Relaxed structures from a DFT study of a free-standing (100) film of 6 cation layers cut from cubic (fluorite, Fm-3m) CeO2; bare

They can include metastable forms, forms that only their symmetry keeps from distorting, and reference structures, such as a clean host or a free molecule. Many lattices were held, and may come from another functional. Learned potentials proposed many of the starting structures, and made any amorphous part.

A film (12 Ce and 24 O atoms), relaxed in r2SCAN+rVV10:
36
Lattice="5.4268 0 0 0 5.4268 0 0 0 29.7" pbc="T T F"
O 1.355 1.355 7.002
O 4.069 4.068 7.002
Ce 2.713 2.713 8.019
Ce 5.426 5.426 8.019
O 4.069 1.356 9.158
O 1.356 4.069 9.158
O 1.356 1.356 9.601
O 4.069 4.069 9.601
Ce 5.425 2.712 10.767
Ce 2.712 5.425 10.767
O 4.068 1.355 12.014
O 1.355 4.068 12.014
O 1.355 1.355 12.24
O 4.068 4.068 12.24
Ce 2.711 2.711 13.49
Ce 5.425 5.425 13.49
O 4.068 1.355 14.765
O 1.355 4.068 14.765
O 1.355 1.355 14.935
O 4.068 4.068 14.935
Ce 5.425 2.711 16.209
Ce 2.711 5.425 16.209
O 4.068 1.355 17.46
O 1.355 4.068 17.46
O 1.355 1.355 17.686
O 4.069 4.068 17.686
Ce 2.712 2.712 18.933
Ce 5.426 5.425 18.933
O 4.07 1.356 20.098
O 1.356 4.069 20.098
O 1.356 1.356 20.542
O 4.07 4.07 20.542
Ce 2.714 0 21.681
Ce 0.001 2.714 21.681
O 4.072 1.358 22.698
O 1.359 4.072 22.698

A film (12 Ce and 24 O atoms), relaxed in r2SCAN+rVV10:
36
Lattice="5.4268 0 0 0 5.4268 0 0 0 29.6" pbc="T T F"
O 4.71 3.449 7.018
O 1.999 4.714 7.02
Ce 2.885 2.937 7.961
Ce 0.17 5.216 7.965
O 1.368 1.298 9.209
O 4.083 1.418 9.179
O 1.395 3.979 9.4
O 4.11 4.161 9.416
Ce 2.732 0.048 10.658
Ce 0.022 2.669 10.657
O 4.093 1.348 11.966
O 1.379 1.369 12.01
O 1.371 4.084 12.029
O 4.085 4.06 12.069
Ce 2.731 2.733 13.377
Ce 0.018 5.41 13.376
O 4.088 1.359 14.678
O 1.374 4.069 14.704
O 1.374 1.356 14.769
O 4.088 4.073 14.79
Ce 2.73 0.004 16.092
Ce 0.018 2.711 16.092
O 4.087 1.357 17.356
O 1.374 4.07 17.363
O 1.374 1.357 17.548
O 4.088 4.07 17.555
Ce 2.73 2.714 18.815
Ce 0.017 5.425 18.815
O 4.087 1.356 19.985
O 1.374 4.07 19.989
O 1.373 1.356 20.416
O 4.087 4.069 20.418
Ce 0.014 2.709 21.562
Ce 2.727 5.423 21.562
O 4.082 1.349 22.58
O 1.369 4.062 22.582

A film (12 Ce and 24 O atoms), relaxed in r2SCAN+rVV10:
36
Lattice="5.4268 0 0 0 5.4268 0 0 0 29.7" pbc="T T F"
O 4.076 1.351 7.007
O 1.362 4.065 7.007
Ce 2.716 2.712 8.028
Ce 0.003 5.425 8.028
O 1.359 1.356 9.178
O 4.072 4.069 9.178
O 4.072 1.356 9.596
O 1.358 4.069 9.596
Ce 0.002 2.712 10.773
Ce 2.716 5.426 10.773
O 1.359 1.356 12.054
O 4.072 4.069 12.054
O 4.072 1.356 12.208
O 1.359 4.069 12.208
Ce 2.716 2.713 13.493
Ce 0.002 5.426 13.493
O 1.359 1.356 14.85
O 4.072 1.356 14.85
O 1.359 4.07 14.85
O 4.072 4.07 14.85
Ce 2.715 0 16.207
Ce 0.002 2.713 16.207
O 4.072 1.357 17.492
O 1.359 4.071 17.492
O 1.359 1.357 17.646
O 4.072 4.071 17.646
Ce 0.002 0.001 18.927
Ce 2.716 2.714 18.927
O 4.072 1.358 20.104
O 1.359 4.071 20.104
O 1.359 1.358 20.522
O 4.073 4.071 20.522
Ce 2.717 0.002 21.672
Ce 0.003 2.715 21.672
O 4.076 1.36 22.693
O 1.362 4.073 22.693
